Relaxed point defects in RuZnNi6 (I41/amd)

Each is one defect in a periodic cell, named by the atoms that it adds and removes. Nearby atoms may have rearranged, and its site needn't be the most stable one. Unless it was free, the lattice is the bulk crystal's, which may come from another functional.

One interstitial H atom (HNi48Ru8Zn8, net moment 39.1 μB), relaxed in r2SCAN with the lattice free:
65
Lattice="2.5165 -2.5165 14.2504 2.5186 7.5515 -14.2504 -10.0659 10.0659 -28.5008" pbc="T T T"
Ni -6.289 16.351 -35.633
Ru -5.028 15.096 -33.828
Ni -6.288 13.831 -32.08
Ni -7.545 12.578 -30.265
Ni -5.028 15.096 -30.28
Ni -8.802 11.321 -28.508
Ni -6.289 13.835 -28.508
Ni -3.794 13.862 -28.508
Zn -7.546 10.065 -26.715
Ru -5.046 12.579 -26.686
Ni -2.511 12.579 -26.726
Ni -6.292 11.32 -24.937
Ni -3.77 11.321 -24.942
Ni -3.769 13.838 -24.943
Ru -5.029 10.062 -23.188
Zn -2.511 12.579 -23.17
Ni -7.546 10.06 -23.132
Ni -2.512 10.063 -23.132
Ni -5.028 12.578 -23.146
Ni -6.286 8.8 -21.383
Ni -6.285 11.322 -21.383
Ni -3.772 11.324 -21.383
Zn -5.029 10.062 -19.602
Ni -2.511 10.062 -19.633
Zn 0.005 10.063 -19.596
Ni -6.287 8.808 -17.829
Ni -3.771 8.809 -17.828
Ni -1.253 8.804 -17.824
Ni -1.254 11.321 -17.823
Ru -5.029 7.562 -16.079
Zn -2.516 10.062 -16.05
Ni -2.512 7.545 -16.03
Ni 0.005 10.063 -16.04
Ni -3.746 6.312 -14.258
Ni -3.773 8.806 -14.258
Ni -1.279 8.778 -14.258
Ni 1.288 8.78 -14.258
H 0.005 10.063 -14.258
Ni -2.512 7.545 -12.486
Zn 0.005 7.541 -12.465
Ni 2.522 7.546 -12.486
Ru -2.496 5.028 -12.436
Ni -3.771 6.286 -10.691
Ni -1.249 6.287 -10.687
Ni 1.257 6.286 -10.686
Ni 1.263 8.804 -10.693
Ni -2.513 5.028 -8.895
Zn 0.004 5.029 -8.913
Ru 2.522 7.546 -8.938
Ni -3.769 3.772 -7.132
Ni -1.258 3.771 -7.132
Ni -1.257 6.284 -7.132
Ni 1.266 6.286 -7.132
Ni -2.513 5.028 -5.37
Ni 2.521 5.029 -5.37
Ru 0.004 5.029 -5.327
Ni -1.255 3.77 -3.573
Ni 1.262 3.765 -3.578
Ni 3.781 6.288 -3.572
Zn 0.008 2.512 -1.8
Ru 2.521 5.012 -1.829
Ni 1.265 3.768 -0.007
Ni 2.521 2.512 1.75
Ni 1.267 1.254 3.564
Ni 2.519 -0.005 8.867
